Relaxed surfaces of TiPt3 (Pm-3m)

Miller indices refer to the conventional cell with roughly a = 3.9 Å. A slab's termination, or an adsorbate's site, needn't be the most stable one. Unless it was free, the lattice is the bulk crystal's, which may come from another functional.

A (111) slab with H added as an adsorbate (HPt12Ti4), relaxed in RPBE with the first 8 atoms held:
17
Lattice="5.6161 0 0 2.8081 4.8637 0 0 0 21.5783" pbc="T T F"
Pt 4.242 2.449 6.083
Pt 6.99 2.449 6.083
Pt 5.616 4.829 6.083
Ti 0 0 6.256
Ti 5.616 3.242 8.17
Pt 1.408 0.813 8.403
Pt 4.208 0.813 8.403
Pt 2.808 3.238 8.403
Pt 5.616 1.604 10.701
Pt 4.211 4.028 10.679
Pt 7.021 4.028 10.679
Ti 2.808 1.578 10.869
Ti 5.616 0.007 12.801
Pt 1.406 2.378 13.021
Pt 4.21 2.378 13.021
Pt 5.616 4.859 12.974
H 2.808 2.795 14.059

A (111) slab with H added as an adsorbate (HPt12Ti4), relaxed in RPBE with the first 8 atoms held:
17
Lattice="5.6161 0 0 2.8081 4.8637 0 0 0 21.5783" pbc="T T F"
Pt 4.242 2.449 6.083
Pt 6.99 2.449 6.083
Pt 5.616 4.829 6.083
Ti 0 0 6.256
Ti 5.616 3.242 8.17
Pt 1.408 0.813 8.403
Pt 4.208 0.813 8.403
Pt 2.808 3.238 8.403
Pt 5.616 1.623 10.689
Pt 4.214 4.052 10.689
Pt 7.019 4.052 10.689
Ti 2.808 1.621 10.865
Ti 0 0 12.783
Pt 2.808 0.015 13.023
Pt 1.417 2.424 13.023
Pt 4.199 2.424 13.023
H 2.808 1.621 14.013

A (111) slab with H added as an adsorbate (HPt12Ti4), relaxed in RPBE with the first 8 atoms held:
17
Lattice="5.6161 0 0 2.8081 4.8637 0 0 0 21.5783" pbc="T T F"
Pt 4.242 2.449 6.083
Pt 6.99 2.449 6.083
Pt 5.616 4.829 6.083
Ti 0 0 6.256
Ti 5.616 3.242 8.17
Pt 1.408 0.813 8.403
Pt 4.208 0.813 8.403
Pt 2.808 3.238 8.403
Pt 5.578 1.605 10.694
Pt 4.173 4.023 10.698
Pt 6.986 4.038 10.671
Ti 2.773 1.605 10.869
Ti 8.417 4.858 12.829
Pt 2.8 0.038 12.969
Pt 1.433 2.42 12.97
Pt 4.234 2.448 13.057
H 3.983 2.206 14.602

A (111) slab with OH added as an adsorbate (HOPt12Ti4), relaxed in RPBE with the first 8 atoms held:
18
Lattice="5.6161 0 0 2.8081 4.8637 0 0 0 21.5783" pbc="T T F"
Pt 4.242 2.449 6.083
Pt 6.99 2.449 6.083
Pt 5.616 4.829 6.083
Ti 0 0 6.256
Ti 5.616 3.242 8.17
Pt 1.408 0.813 8.403
Pt 4.208 0.813 8.403
Pt 2.808 3.238 8.403
Pt 4.224 4.046 10.64
Pt 5.618 1.619 10.659
Pt 7.022 4.051 10.656
Ti 2.803 1.624 10.823
Pt 2.798 0.042 12.924
Pt 1.432 2.417 12.928
Pt 4.172 2.424 12.925
Ti 5.611 0.003 13.267
O 5.521 0.061 15.075
H 4.886 0.512 15.654
